Relaxed point defects in Sn4SeBr6 (Cm)

Each is one defect in a periodic cell, named by the atoms that it adds and removes. Nearby atoms may have rearranged, and its site needn't be the most stable one. Unless it was free, the lattice is the bulk crystal's, which may come from another functional.

Se in place of one Sn atom (Br30Se6Sn19, charge +2), loosely relaxed in r2SCAN+rVV10:
55
Lattice="-5.0556 0 8.6178 -9.295 10.4302 0.0564 -9.295 -10.4302 0.0564" pbc="T T T"
Sn -9.266 -6.421 0.233
Sn -9.195 -2.159 0.181
Sn -9.193 2.17 0.17
Sn -9.27 6.397 0.227
Br -2.92 -2.165 1.117
Br -2.926 2.167 1.113
Br -12.22 -4.059 1.177
Br -12.156 0.002 1.221
Br -12.196 4.088 1.176
Br -6.575 -6.406 1.36
Br -15.818 0.021 1.449
Br -6.591 6.415 1.352
Br -6.578 -2.149 1.47
Br -6.575 2.166 1.468
Br -9.151 -4.228 3.117
Br -18.389 -2.095 3.097
Br -18.404 2.111 3.094
Br -9.127 4.218 3.14
Br -9.122 0.021 3.162
Br -4.799 -0.014 3.742
Sn -12.141 -8.363 3.85
Sn -12.144 8.345 3.85
Br -14.135 6.278 4.029
Br -14.134 -6.303 4.066
Br -14.106 -2.092 4.084
Br -14.102 2.077 4.055
Sn -17.146 0.004 4.613
Sn -12.297 4.188 4.623
Sn -17.036 -4.318 4.7
Sn -12.301 -4.21 4.651
Sn -12.267 -0.013 4.699
Sn -17.04 4.332 4.684
Sn -7.765 -1.994 4.766
Sn -7.742 2.005 4.785
Br -19.529 0.014 6.018
Br -10.252 -6.328 6.078
Br -10.349 -2.128 6.084
Br -10.332 2.121 6.095
Br -10.263 6.34 6.074
Br -16.603 -6.251 6.824
Br -16.482 -2.044 6.787
Br -7.447 -0.013 6.759
Br -16.472 2.077 6.784
Br -16.599 6.286 6.806
Se -13.359 -8.611 7.179
Se -13.327 8.592 7.182
Se -13.147 -4.29 7.349
Se -13.144 4.293 7.328
Se -13.121 0.004 7.38
Sn -10.44 -4.336 8.459
Sn -10.44 4.357 8.454
Sn -18.739 -2.091 8.587
Se -22.992 -0.014 8.563
Sn -10.441 0.015 8.555
Sn -18.717 2.115 8.594

Sn in place of one Br atom (Br29Se5Sn21, charge +1), loosely relaxed in r2SCAN+rVV10:
55
Lattice="-5.0556 0 8.6178 -9.295 10.4302 0.0564 -9.295 -10.4302 0.0564" pbc="T T T"
Sn -4.578 4.245 0.036
Sn -8.97 -6.361 0.099
Sn -13.731 2.071 0.131
Sn -9.231 2.167 0.06
Sn -8.974 6.386 0.09
Br -2.981 -2.136 1.108
Br -2.973 2.145 1.07
Br -12.154 4.225 1.104
Br -12.14 -4.215 1.19
Br -12.147 -0.018 1.266
Br -6.514 6.441 1.328
Br -6.482 -6.383 1.362
Br -6.6 -2.159 1.398
Br -15.873 -0.016 1.445
Br -6.616 2.173 1.38
Br -9.093 -4.306 3.125
Br -9.102 0.015 3.109
Br -9.127 4.266 3.086
Br -18.432 -1.918 3.278
Br -18.406 1.948 3.283
Br -5.026 0.014 3.677
Br -14.391 -6.128 3.95
Br -14.232 6.187 3.918
Br -14.005 -2.127 4.05
Br -14.003 2.077 4.018
Sn -16.537 -0.004 4.107
Sn -12.354 8.533 4.192
Sn -12.286 -8.595 4.314
Sn -12.379 -4.388 4.643
Sn -7.772 -2.161 4.596
Sn -7.785 2.132 4.57
Sn -17.054 -4.161 4.711
Sn -12.108 -0.02 4.711
Sn -12.294 4.308 4.703
Sn -17.034 4.144 4.783
Br -10.278 -2.137 6.047
Br -10.296 2.123 6.063
Br -10.268 6.379 6.089
Br -10.206 -6.392 6.155
Sn -20.507 -0.018 6.666
Br -7.413 0.008 6.671
Br -16.637 -6.225 6.79
Br -16.604 -1.963 6.787
Br -16.616 1.899 6.795
Br -16.623 6.291 6.779
Se -13.228 -8.51 7.03
Se -13.258 8.549 6.975
Se -13.128 -4.234 7.298
Se -13.111 -0.003 7.331
Se -13.232 4.237 7.269
Sn -5.243 0.002 8.461
Sn -9.803 -4.193 8.615
Sn -10.45 0.039 8.595
Sn -14.283 -2.175 8.672
Sn -18.843 -1.989 8.689

Sn in place of one Br atom (Br29Se5Sn21, charge +3), loosely relaxed in r2SCAN+rVV10:
55
Lattice="-5.0556 0 8.6178 -9.295 10.4302 0.0564 -9.295 -10.4302 0.0564" pbc="T T T"
Sn -13.869 -2.184 0.091
Sn -9.281 -2.169 0.077
Sn -9.297 2.141 0.085
Sn -13.856 2.195 0.111
Br -2.841 -1.991 1.127
Br -2.876 1.99 1.132
Br -12.154 -4.079 1.211
Br -12.235 -0.01 1.185
Br -12.125 4.079 1.206
Br -6.515 -6.215 1.384
Br -6.535 -2.031 1.423
Br -6.558 2.017 1.419
Br -6.542 6.235 1.375
Br -15.848 -0.012 1.498
Br -9.156 -0.004 3.03
Br -9.004 -4.075 3.127
Br -18.372 2.139 3.131
Br -8.989 4.057 3.137
Br -18.364 -2.157 3.158
Br -14.135 2.106 3.943
Br -14.063 6.285 3.947
Br -14.102 -6.313 3.953
Br -14.132 -2.135 3.963
Br -4.873 -0.002 4.158
Sn -12.294 -4.235 4.339
Sn -12.262 -0.018 4.423
Sn -12.287 4.191 4.373
Sn -7.759 -2.081 4.516
Sn -17.111 0.005 4.484
Sn -12.217 -8.426 4.602
Sn -7.76 2.096 4.577
Sn -12.198 8.402 4.618
Sn -16.939 -4.201 4.736
Sn -16.94 4.204 4.731
Br -10.195 -6.252 6.035
Br -10.292 -2.029 5.957
Br -10.299 2.023 5.97
Br -10.214 6.243 6.033
Br -19.523 -0.004 6.071
Br -16.569 6.317 6.739
Br -16.576 -6.312 6.768
Br -16.548 -2.093 6.801
Br -16.548 2.097 6.796
Se -13.001 -8.277 7.248
Se -13.151 -4.187 7.178
Se -13.261 -0.006 7.205
Se -13.169 4.175 7.196
Se -13.046 8.288 7.242
Sn -7.528 0.004 8.117
Sn -10.506 -4.243 8.32
Sn -10.78 -0.004 8.298
Sn -10.534 4.243 8.356
Sn -14.278 -6.303 8.641
Sn -23.116 0.013 8.59
Sn -14.314 6.301 8.638

Sn in place of one Br atom (Br29Se5Sn21, charge -1), loosely relaxed in r2SCAN+rVV10:
55
Lattice="-5.0556 0 8.6178 -9.295 10.4302 0.0564 -9.295 -10.4302 0.0564" pbc="T T T"
Sn -4.529 4.211 0.095
Sn -9.128 2.036 0.153
Sn -9.205 6.124 0.311
Br -3.012 -2.139 1.036
Br -3.007 2.026 1.012
Br -12.191 -0.052 1.2
Br -12.156 4.318 1.234
Br -6.514 -6.286 1.332
Br -12.138 -4.397 1.252
Br -6.622 -2.147 1.356
Br -6.56 2.022 1.448
Br -15.888 0.073 1.565
Br -6.668 6.179 1.578
Br -9.185 -8.171 2.908
Br -9.077 -4.109 3.053
Br -9.115 -0.027 3.125
Br -18.533 -2.009 3.228
Br -9.177 4.177 3.211
Br -4.81 -0.069 3.838
Br -14.196 -6.312 4.017
Br -14.057 -2.128 4.005
Br -14.074 2.07 4.044
Br -14.374 6.091 4.008
Sn -12.161 -8.497 4.201
Sn -16.956 4.38 4.47
Sn -12.278 -4.319 4.556
Sn -7.69 -1.957 4.598
Sn -12.236 -0.041 4.587
Sn -7.798 2.183 4.649
Sn -17.069 -3.98 4.681
Sn -17.308 0.356 4.743
Sn -12.407 4.264 4.748
Sn -12.149 8.453 4.789
Br -10.233 -6.279 5.943
Br -10.231 -2.105 6.01
Br -10.306 2.072 6.059
Br -10.258 6.302 6.142
Sn -19.894 0.145 6.315
Br -16.708 -1.886 6.711
Br -7.25 0.015 6.685
Br -16.654 -6.251 6.779
Br -16.497 2.214 6.832
Br -16.585 6.258 6.761
Se -12.829 -8.697 7.003
Se -13.218 -4.215 7.166
Se -13.095 -0.046 7.267
Se -13.199 4.151 7.375
Se -13.208 8.232 7.418
Sn -13.874 -6.471 8.511
Sn -10.354 -0.107 8.527
Sn -9.556 -4.233 8.563
Sn -14.309 -2.181 8.594
Sn -19.815 -1.916 8.556
Sn -18.79 1.827 8.623
Sn -23.543 0.006 8.704

Sn in place of one Br atom (Br29Se5Sn21, charge -3), relaxed in r2SCAN+rVV10:
55
Lattice="-5.0556 0 8.6178 -9.295 10.4302 0.0564 -9.295 -10.4302 0.0564" pbc="T T T"
Sn -4.734 4.212 0.046
Sn -9.138 -6.224 0.14
Sn -4.707 -4.222 0.063
Sn -9.149 6.216 0.131
Sn -18.436 -0.004 0.212
Br -12.326 -0.018 1.032
Br -3.008 -2.001 1.071
Br -3.03 2.009 1.063
Br -12.242 -4.5 1.289
Br -12.222 4.477 1.285
Br -6.627 -6.145 1.426
Br -6.561 -2.041 1.401
Br -6.568 2.018 1.38
Br -6.628 6.177 1.418
Br -15.821 -0.027 1.513
Br -9.146 -4.121 3.147
Br -18.402 -2.137 3.089
Br -9.142 -0.011 3.076
Br -18.387 2.143 3.095
Br -9.144 4.104 3.124
Br -13.998 -2.234 3.945
Br -14.489 -6.181 4.034
Br -4.762 0.047 4.012
Br -14.035 2.149 3.96
Br -14.395 6.133 4.074
Sn -16.952 -4.252 4.518
Sn -16.914 4.252 4.537
Sn -12.401 -4.453 4.576
Sn -7.741 -2.062 4.577
Sn -12.235 -0.038 4.597
Sn -7.723 2.068 4.585
Sn -12.376 4.323 4.605
Sn -12.014 -8.41 4.803
Sn -17.027 0.002 4.773
Sn -12.061 8.496 4.764
Br -10.288 -2.074 5.982
Br -10.299 2.036 5.99
Sn -19.577 0.017 6.057
Br -10.25 6.239 6.084
Br -10.178 -6.239 6.153
Br -7.298 0.006 6.722
Br -16.692 -6.289 6.775
Br -16.55 -2.197 6.753
Br -16.534 2.196 6.767
Br -16.659 6.304 6.781
Se -13.171 -4.191 7.241
Se -13.186 -0.025 7.188
Se -13.177 4.157 7.266
Se -13.125 8.343 7.348
Se -13.127 -8.337 7.366
Sn -19.443 -1.848 8.338
Sn -19.391 1.807 8.396
Sn -14.258 -2.104 8.599
Sn -9.858 -0.007 8.619
Sn -14.259 2.055 8.609

Sn in place of one Br atom (Br29Se5Sn21, charge +2, atomic moments summing to 0.6 μB), relaxed in r2SCAN+rVV10:
55
Lattice="-5.0556 0 8.6178 -9.295 10.4302 0.0564 -9.295 -10.4302 0.0564" pbc="T T T"
Sn -9.054 -6.441 0.056
Sn -13.569 -2.075 0.118
Sn -9.165 -2.135 0.092
Sn -13.566 2.091 0.128
Sn -9.195 2.108 0.086
Sn -9.108 6.42 0.068
Sn -5.082 0.013 0.172
Br -12.102 -4.048 1.239
Br -2.924 -2.006 1.194
Br -2.936 2.029 1.176
Br -12.07 4.064 1.183
Br -12.035 -0.007 1.3
Br -6.544 6.462 1.317
Br -6.56 -2.233 1.412
Br -15.862 -0.017 1.396
Br -6.574 2.236 1.423
Br -15.786 3.986 1.383
Br -9.031 -4.257 3.155
Br -9.017 0.011 3.161
Br -18.393 1.966 3.245
Br -9.053 4.252 3.168
Br -18.402 -1.941 3.283
Br -5.054 0.004 3.639
Br -14.131 -6.229 3.938
Br -14.123 6.204 3.905
Sn -12.292 -8.5 4.043
Sn -16.544 0.014 4.038
Br -14.005 2.109 4.022
Br -14.018 -2.127 4.068
Sn -12.317 8.49 4.073
Sn -12.212 -4.269 4.486
Sn -12.21 4.253 4.528
Sn -7.704 -2.117 4.661
Sn -7.71 2.166 4.692
Sn -17.006 -4.185 4.8
Sn -12.122 -0.009 4.781
Sn -16.984 4.207 4.787
Br -10.238 -6.407 6.063
Br -10.269 -2.142 6.057
Br -10.274 2.137 6.076
Br -10.278 6.417 6.068
Br -16.606 -6.192 6.842
Br -16.535 -1.941 6.787
Sn -20.755 -0.022 6.82
Br -7.501 0.008 6.776
Br -16.531 1.931 6.78
Br -16.587 6.236 6.812
Se -13.447 -8.557 6.992
Se -13.478 8.545 6.991
Se -13.118 -4.267 7.236
Se -13.139 4.258 7.25
Se -13.029 -0.005 7.398
Sn -10.487 -4.329 8.337
Sn -10.523 4.342 8.38
Sn -5.337 -0.004 8.608

Sn in place of one Br atom (Br29Se5Sn21, charge +4, atomic moments summing to 0.7 μB), relaxed in r2SCAN+rVV10:
55
Lattice="-5.0556 0 8.6178 -9.295 10.4302 0.0564 -9.295 -10.4302 0.0564" pbc="T T T"
Sn -9.243 -6.252 0.074
Sn -9.264 -2.17 0.098
Sn -9.274 2.144 0.106
Sn -13.801 2.207 0.119
Sn -9.268 6.241 0.061
Br -12.14 -4.079 1.227
Br -2.809 -2.013 1.18
Br -12.23 -0.013 1.204
Br -2.84 2.026 1.203
Br -12.101 4.086 1.228
Br -6.526 -6.235 1.376
Br -6.5 -1.999 1.4
Br -6.515 1.989 1.401
Br -6.554 6.253 1.362
Br -15.908 -0.013 1.465
Br -9.148 -0.005 3.044
Br -8.967 -4.038 3.136
Br -8.955 4.025 3.146
Br -18.38 -2.168 3.174
Br -18.394 2.145 3.153
Br -14.112 -6.309 3.938
Br -14.136 2.088 3.93
Br -14.056 6.285 3.909
Br -14.138 -2.122 3.963
Br -4.818 -0.004 4.104
Sn -12.303 -4.227 4.328
Sn -12.251 -0.023 4.386
Sn -12.289 4.178 4.36
Sn -12.197 -8.4 4.543
Sn -17.147 0.007 4.495
Sn -12.184 8.384 4.547
Sn -7.762 -2.063 4.554
Sn -7.756 2.082 4.615
Sn -16.934 4.208 4.75
Sn -16.928 -4.208 4.757
Br -10.205 -6.261 6.045
Br -10.288 -2.036 5.966
Br -10.294 2.03 5.974
Br -10.223 6.242 6.039
Br -19.563 0.002 6.059
Br -16.59 -6.307 6.79
Br -16.543 -2.076 6.807
Br -16.539 2.079 6.807
Br -16.575 6.302 6.758
Se -13.092 -8.245 7.21
Se -13.149 -4.187 7.202
Se -13.234 -0.005 7.2
Se -13.162 4.172 7.216
Se -13.099 8.245 7.207
Sn -7.67 0.018 8.191
Sn -10.545 -4.259 8.299
Sn -10.805 0.003 8.264
Sn -10.56 4.265 8.328
Sn -23.034 -0.002 8.451
Sn -18.878 -2.186 8.699

Sn in place of one Br atom (Br29Se5Sn21, charge -2, atomic moments summing to 0.6 μB), loosely relaxed in r2SCAN+rVV10:
55
Lattice="-5.0556 0 8.6178 -9.295 10.4302 0.0564 -9.295 -10.4302 0.0564" pbc="T T T"
Sn -4.464 -4.219 0.031
Sn -9.057 -6.307 0.093
Sn -18.52 0.047 0.13
Sn -9.21 2.063 0.067
Sn -4.457 4.168 0.091
Sn -9.199 6.198 0.223
Br -2.98 -2.12 1.077
Br -12.252 -0.008 1.136
Br -2.985 2.051 1.071
Br -12.138 4.33 1.248
Br -12.146 -4.383 1.252
Br -6.569 -6.273 1.4
Br -6.6 -2.089 1.402
Br -6.587 2.016 1.429
Br -15.839 0.031 1.498
Br -6.674 6.212 1.514
Br -9.133 -8.281 2.996
Br -9.087 -4.117 3.082
Br -9.129 -0.017 3.12
Br -18.438 -2.066 3.157
Br -9.123 4.145 3.171
Br -4.795 -0.001 3.948
Br -14.366 -6.199 4.018
Br -14.03 -2.15 3.976
Br -14.036 2.102 4.027
Br -14.353 6.131 4.022
Sn -16.931 4.273 4.373
Sn -16.952 -4.128 4.465
Sn -12.106 -8.46 4.628
Sn -12.347 -4.376 4.621
Sn -7.714 -2.015 4.619
Sn -12.216 -0.034 4.551
Sn -7.735 2.092 4.656
Sn -12.369 4.307 4.723
Sn -12.132 8.489 4.737
Sn -17.059 0.153 4.76
Br -10.223 -6.29 6.002
Br -10.27 -2.109 5.985
Br -10.305 2.07 6.018
Sn -19.631 0.041 6.115
Br -10.264 6.285 6.069
Br -16.589 -2.036 6.735
Br -7.297 -0.004 6.717
Br -16.663 -6.27 6.779
Br -16.522 2.187 6.801
Br -16.613 6.267 6.766
Se -13.11 -8.41 7.232
Se -13.218 -4.195 7.231
Se -13.108 -0.03 7.237
Se -13.216 4.17 7.335
Se -13.178 8.32 7.353
Sn -19.741 -1.946 8.371
Sn -10.406 -0.054 8.539
Sn -19.077 1.743 8.539
Sn -14.347 -2.144 8.585

Sn in place of one Se atom (Br30Se4Sn21, charge -2), relaxed in r2SCAN+rVV10:
55
Lattice="-5.0556 0 8.6178 -9.295 10.4302 0.0564 -9.295 -10.4302 0.0564" pbc="T T T"
Sn -4.369 -4.093 0.037
Sn -9.229 -6.236 0.076
Sn -9.345 -2.244 0.058
Sn -4.412 4.125 0.056
Sn -9.177 6.237 0.093
Br -12.451 -0.005 0.947
Br -12.248 -4.286 1.196
Br -2.843 -2.163 1.176
Br -2.861 2.187 1.202
Br -12.259 4.299 1.19
Br -6.61 -6.201 1.404
Br -6.603 -2.116 1.423
Br -6.605 2.109 1.418
Br -6.586 6.198 1.434
Br -15.941 0.026 1.475
Br -9.062 -0.014 3.02
Br -9.113 -4.211 3.133
Br -9.125 4.187 3.108
Br -18.363 -2.058 3.2
Br -18.36 2.059 3.215
Br -14.081 -2.154 3.811
Br -14.103 2.159 3.861
Br -14.104 -6.373 4.032
Br -4.775 -0.009 3.952
Br -14.105 6.346 4.033
Sn -17.003 -4.047 4.365
Sn -16.946 4.026 4.362
Sn -7.717 -2.084 4.519
Sn -12.118 -0.028 4.493
Sn -7.74 2.065 4.528
Sn -12.169 -8.386 4.598
Sn -12.246 -4.269 4.7
Sn -12.23 4.246 4.69
Sn -12.167 8.353 4.663
Sn -15.794 0.022 5.359
Br -10.287 -2.068 5.896
Br -10.298 2.056 5.907
Br -10.345 -6.254 6.012
Br -10.314 6.238 6.001
Br -19.613 -0.009 6.268
Br -7.341 0.011 6.671
Br -16.612 6.3 6.747
Br -16.624 -6.322 6.756
Br -16.739 -2.246 6.826
Br -16.734 2.262 6.828
Sn -13.425 -0.013 7.112
Se -13.291 -4.217 7.205
Se -13.254 4.215 7.21
Se -13.158 -8.349 7.283
Se -13.154 8.348 7.299
Sn -10.78 -0.001 8.429
Sn -5.099 -0.019 8.55
Sn -19.692 2.037 8.52
Sn -19.466 -1.909 8.628
Sn -14.381 2.239 8.666

Sn in place of one Se atom (Br30Se4Sn21, charge -1, atomic moments summing to 0.6 μB), loosely relaxed in r2SCAN+rVV10:
55
Lattice="-5.0556 0 8.6178 -9.295 10.4302 0.0564 -9.295 -10.4302 0.0564" pbc="T T T"
Sn -4.338 -4.072 0.035
Sn -4.402 4.129 0.037
Sn -9.26 -6.339 0.149
Sn -9.428 2.278 0.113
Sn -9.139 6.237 0.127
Br -12.388 -0.057 1.046
Br -12.194 -4.29 1.165
Br -2.863 -2.123 1.192
Br -2.887 2.161 1.212
Br -12.237 4.351 1.216
Br -6.624 -6.202 1.424
Br -6.635 -2.065 1.399
Br -6.56 6.186 1.449
Br -15.917 0.014 1.494
Br -6.64 2.102 1.459
Br -9.174 -0.012 3.046
Br -9.15 -4.175 3.057
Br -9.136 4.2 3.133
Br -18.346 -2.057 3.206
Br -18.363 2.055 3.206
Br -14.066 -2.167 3.8
Br -14.037 2.141 3.857
Br -14.088 -6.398 4.038
Br -4.795 -0.024 3.969
Br -14.12 6.368 4.048
Sn -12.14 -0.126 4.329
Sn -16.979 4.066 4.307
Sn -16.992 -4.038 4.363
Sn -7.77 2.067 4.537
Sn -12.173 -8.419 4.555
Sn -7.747 -2.063 4.581
Sn -12.18 8.342 4.649
Sn -12.217 -4.315 4.688
Sn -12.208 4.269 4.741
Sn -15.847 0.103 5.31
Br -10.339 -2.084 5.893
Br -10.338 2.066 5.91
Br -10.36 -6.251 5.976
Br -10.283 6.251 6.044
Br -19.584 -0.015 6.284
Br -7.371 -0.004 6.688
Br -16.613 6.328 6.745
Br -16.608 -6.363 6.769
Br -16.666 -2.206 6.804
Br -16.746 2.296 6.817
Sn -13.396 0.14 7.089
Se -13.268 -4.331 7.236
Se -13.163 -8.385 7.28
Se -13.258 4.194 7.256
Se -13.102 8.334 7.317
Sn -14.217 -2.244 8.489
Sn -10.752 0.062 8.456
Sn -19.804 2.04 8.473
Sn -19.467 -1.917 8.603
Sn -14.388 10.354 8.632
